Relaxed point defects in CuCdAlS3 (Cm)

Each is one defect in a periodic cell, named by the atoms that it adds and removes. Nearby atoms may have rearranged, and its site needn't be the most stable one. Unless it was free, the lattice is the bulk crystal's, which may come from another functional.

One Cu vacancy (Al10Cd10Cu9S30, net moment 1 μB), relaxed in r2SCAN:
59
Lattice="-4.715 0 10.007 -3.0244 -9.585 19.9998 -3.0244 9.585 19.9998" pbc="T T T"
Al -1.823 -1.884 8.156
Al -1.823 1.884 8.156
S -2.489 0 9.267
Al -4.21 -1.926 13.129
Al -4.21 1.926 13.129
S -4.844 0 14.306
Cd -3.578 -3.858 16.563
Cd -3.61 0 16.557
Cd -3.578 3.858 16.563
S -4.295 -1.932 18.03
S -4.295 1.932 18.03
S -4.3 -5.754 18.061
S -4.3 5.754 18.061
Cu -3.053 -5.777 20.045
Cu -3.049 -1.907 19.997
Cu -3.049 1.907 19.997
Cu -3.053 5.777 20.045
S -3.425 -7.722 21.127
S -3.425 7.722 21.127
S -3.472 -3.826 21.151
S -3.505 0 21.154
S -3.472 3.826 21.151
Cd -6.017 0 21.521
Cd -5.956 -3.829 21.569
Cd -5.956 3.829 21.569
S -6.661 -5.768 23.03
S -6.661 5.768 23.03
S -6.672 -1.914 23.051
S -6.672 1.914 23.051
Cu -5.406 -5.754 24.987
Cu -5.404 -1.915 24.997
Cu -5.404 1.915 24.997
Cu -5.406 5.754 24.987
S -5.832 -7.664 26.146
S -5.852 0 26.14
S -5.832 7.664 26.146
S -5.814 -3.836 26.15
S -5.814 3.836 26.15
Al -4.842 0 28.13
Al -4.849 -3.835 28.165
Al -4.849 3.835 28.165
S -5.502 -5.76 29.296
S -5.508 -1.917 29.304
S -5.508 1.917 29.304
S -5.502 5.76 29.296
Al -7.209 -3.821 33.161
Al -7.22 0 33.153
Al -7.209 3.821 33.161
S -7.854 -5.736 34.314
S -7.853 -1.912 34.321
S -7.853 1.912 34.321
S -7.854 5.736 34.314
Cd -6.621 -1.863 36.618
Cd -6.621 1.863 36.618
S -7.35 0 38.099
Cd -8.884 -1.902 41.548
Cd -8.884 1.902 41.548
S -9.7 0 43.025
Cu -8.447 0 44.988
